Relaxed structures: YGaO3

In YGaO3, a fraction x of the Ga atoms was replaced by Al. Every composition used one cell of 20 atoms with 4 of these sites, and the atoms and the lattice relaxed.

YGaO3 (Pnma), relaxed in HSE06 (VASP):
{"group": "Pnma", "cell": {"a": 5.535, "b": 7.546, "c": 5.252}, "sites": [["Ga", "4a", 0, 0, 0], ["O", "4c", 0.0372, 0.75, 0.1082], ["O", "8d", 0.1964, 0.5557, 0.695], ["Y", "4c", 0.0676, 0.25, 0.4816]]}

Y4AlGa3O12 (P-1), relaxed in PBEsol (VASP):
{"group": "P-1", "cell": {"a": 5.22, "b": 5.493, "c": 7.497, "alpha": 89.99, "beta": 89.96, "gamma": 89.99}, "sites": [["Al", "1a", 0, 0, 0], ["Ga", "1b", 0, 0, 0.5], ["Ga", "1e", 0.5, 0.5, 0], ["Ga", "1h", 0.5, 0.5, 0.5], ["O", "2i", 0.103, 0.9667, 0.7564], ["O", "2i", 0.1922, 0.7045, 0.0535], ["O", "2i", 0.1936, 0.6964, 0.4456], ["O", "2i", 0.2966, 0.1937, 0.0522], ["O", "2i", 0.3061, 0.196, 0.4445], ["O", "2i", 0.394, 0.4657, 0.7512], ["Y", "2i", 0.0191, 0.4324, 0.2482], ["Y", "2i", 0.483, 0.9339, 0.2477]]}

Y4AlGa3O12 (P-1), relaxed in r2SCAN (VASP):
{"group": "P-1", "cell": {"a": 5.24, "b": 5.494, "c": 7.516, "alpha": 89.99, "beta": 89.97, "gamma": 89.99}, "sites": [["Al", "1a", 0, 0, 0], ["Ga", "1b", 0, 0, 0.5], ["Ga", "1e", 0.5, 0.5, 0], ["Ga", "1h", 0.5, 0.5, 0.5], ["O", "2i", 0.0999, 0.0319, 0.7566], ["O", "2i", 0.1933, 0.2942, 0.052], ["O", "2i", 0.1945, 0.3027, 0.4471], ["O", "2i", 0.2952, 0.8052, 0.0509], ["O", "2i", 0.3051, 0.8031, 0.4461], ["O", "2i", 0.3974, 0.5327, 0.7512], ["Y", "2i", 0.0175, 0.5654, 0.2481], ["Y", "2i", 0.4843, 0.0638, 0.2477]]}

Y2AlGaO6 (P21/c), relaxed in PBEsol (VASP):
{"group": "P2_1/c", "cell": {"a": 5.2, "b": 5.442, "c": 9.081, "beta": 124.88}, "sites": [["Al", "2a", 0, 0, 0], ["Ga", "2d", 0.5, 0, 0.5], ["O", "4e", 0.1458, 0.0305, 0.2449], ["O", "4e", 0.2453, 0.7049, 0.0524], ["O", "4e", 0.3468, 0.1948, 0.0504], ["Y", "4e", 0.2669, 0.0637, 0.7503]]}

Y2AlGaO6 (P21/c), relaxed in r2SCAN (VASP):
{"group": "P2_1/c", "cell": {"a": 5.22, "b": 5.441, "c": 9.109, "beta": 124.94}, "sites": [["Al", "2a", 0, 0, 0], ["Ga", "2d", 0.5, 0, 0.5], ["O", "4e", 0.149, 0.0289, 0.2447], ["O", "4e", 0.2448, 0.7062, 0.0507], ["O", "4e", 0.3439, 0.1959, 0.049], ["Y", "4e", 0.2654, 0.0613, 0.7502]]}

Y4Al3GaO12 (P-1), relaxed in PBEsol (VASP):
{"group": "P-1", "cell": {"a": 5.181, "b": 5.387, "c": 7.41, "alpha": 89.97, "beta": 89.99, "gamma": 89.99}, "sites": [["Al", "1a", 0, 0, 0], ["Al", "1e", 0.5, 0.5, 0], ["Al", "1h", 0.5, 0.5, 0.5], ["Ga", "1b", 0, 0, 0.5], ["O", "2i", 0.0945, 0.9728, 0.756], ["O", "2i", 0.204, 0.704, 0.0482], ["O", "2i", 0.2042, 0.6951, 0.4508], ["O", "2i", 0.2963, 0.2046, 0.0475], ["O", "2i", 0.3068, 0.2054, 0.45], ["O", "2i", 0.4082, 0.4736, 0.751], ["Y", "2i", 0.0142, 0.4406, 0.2483], ["Y", "2i", 0.4844, 0.9394, 0.2482]]}
